Relaxed point defects in CdP2 (P43212)

Each is one defect in a periodic cell, named by the atoms that it adds and removes. Nearby atoms may have rearranged, and its site needn't be the most stable one. Unless it was free, the lattice is the bulk crystal's, which may come from another functional.

One interstitial Cu atom (Cd32CuP64), relaxed in r2SCAN with the lattice free:
97
Lattice="10.6547 0.0056 -0.0031 0.0056 10.6547 0.0031 15.9677 -15.9677 19.8202" pbc="T T T"
Cd 8.657 6.138 0.947
Cd 3.34 0.816 0.952
Cd 8.675 0.807 0.953
Cd 3.35 6.129 0.956
P 1.52 -1.011 1.28
P 6.854 -1.024 1.282
P 1.531 4.296 1.286
P 6.84 4.308 1.288
P 7.889 2.792 2.434
P 2.573 8.126 2.43
P 7.888 8.113 2.448
P 5.226 -0.119 2.484
P 10.553 -0.118 2.504
P 2.56 2.784 2.457
P 5.217 5.196 2.513
P 10.55 5.205 2.474
P 9.52 -1.651 3.648
P 4.182 -1.627 3.649
P 9.514 3.693 3.642
P 4.184 3.676 3.676
Cd 6.015 1.852 3.975
Cd 11.339 1.87 4.001
Cd 5.997 7.188 3.985
Cd 11.354 7.179 3.954
Cd 8.791 -0.695 5.89
Cd 14.113 -0.652 5.899
Cd 8.784 4.661 5.882
Cd 14.132 4.614 5.952
P 6.942 -4.186 6.24
P 12.322 -4.183 6.202
P 6.989 1.146 6.224
P 12.284 1.156 6.276
P 10.756 -5.155 7.323
P 16.105 -5.224 7.419
P 7.851 -2.56 7.445
P 13.194 -2.545 7.425
P 10.759 0.083 7.378
P 16.121 0.117 7.373
P 7.919 2.759 7.441
P 13.142 2.752 7.569
P 11.57 -6.791 8.617
P 17.075 -6.832 8.605
P 11.665 -1.539 8.581
P 17.005 -1.505 8.606
Cd 9.833 -3.34 8.929
Cd 15.164 -3.311 8.919
Cd 9.881 1.928 8.983
Cd 15.359 1.973 8.972
Cu 12.796 2.15 9.905
Cd 12.614 -5.942 10.834
Cd 12.574 -0.765 10.826
Cd 17.984 -6.131 10.884
Cd 17.96 -0.808 10.877
P 9.136 -4.296 11.2
P 14.463 -4.221 11.198
P 14.51 0.93 11.189
P 9.108 1.019 11.228
P 13.392 -8.159 12.237
P 18.751 -8.102 12.377
P 10.758 -5.18 12.433
P 16.071 -5.19 12.384
P 18.741 -2.79 12.361
P 13.405 -2.727 12.368
P 10.729 0.113 12.431
P 16.146 0.115 12.483
P 11.796 -9.017 13.53
P 17.113 -8.973 13.601
P 11.793 -3.657 13.585
P 17.115 -3.699 13.566
Cd 15.255 -7.169 13.854
Cd 20.643 -7.182 13.904
Cd 15.307 -1.862 13.927
Cd 20.606 -1.85 13.916
Cd 23.166 -9.956 15.801
Cd 17.835 -4.649 15.824
Cd 23.153 -4.626 15.831
Cd 17.82 -9.947 15.852
P 14.322 -6.462 16.133
P 14.334 -11.786 16.164
P 19.645 -11.775 16.155
P 19.674 -6.459 16.157
P 15.845 -10.751 17.332
P 21.177 -10.742 17.298
P 24.085 -8.08 17.349
P 15.842 -5.43 17.296
P 21.181 -5.415 17.322
P 18.754 -13.413 17.358
P 24.087 -13.406 17.369
P 18.772 -8.074 17.379
P 14.948 -14.461 18.518
P 20.272 -14.442 18.521
P 14.942 -9.115 18.524
P 20.289 -9.121 18.526
Cd 22.102 -12.621 18.85
Cd 16.779 -12.644 18.859
Cd 16.775 -7.296 18.853
Cd 22.116 -7.3 18.854
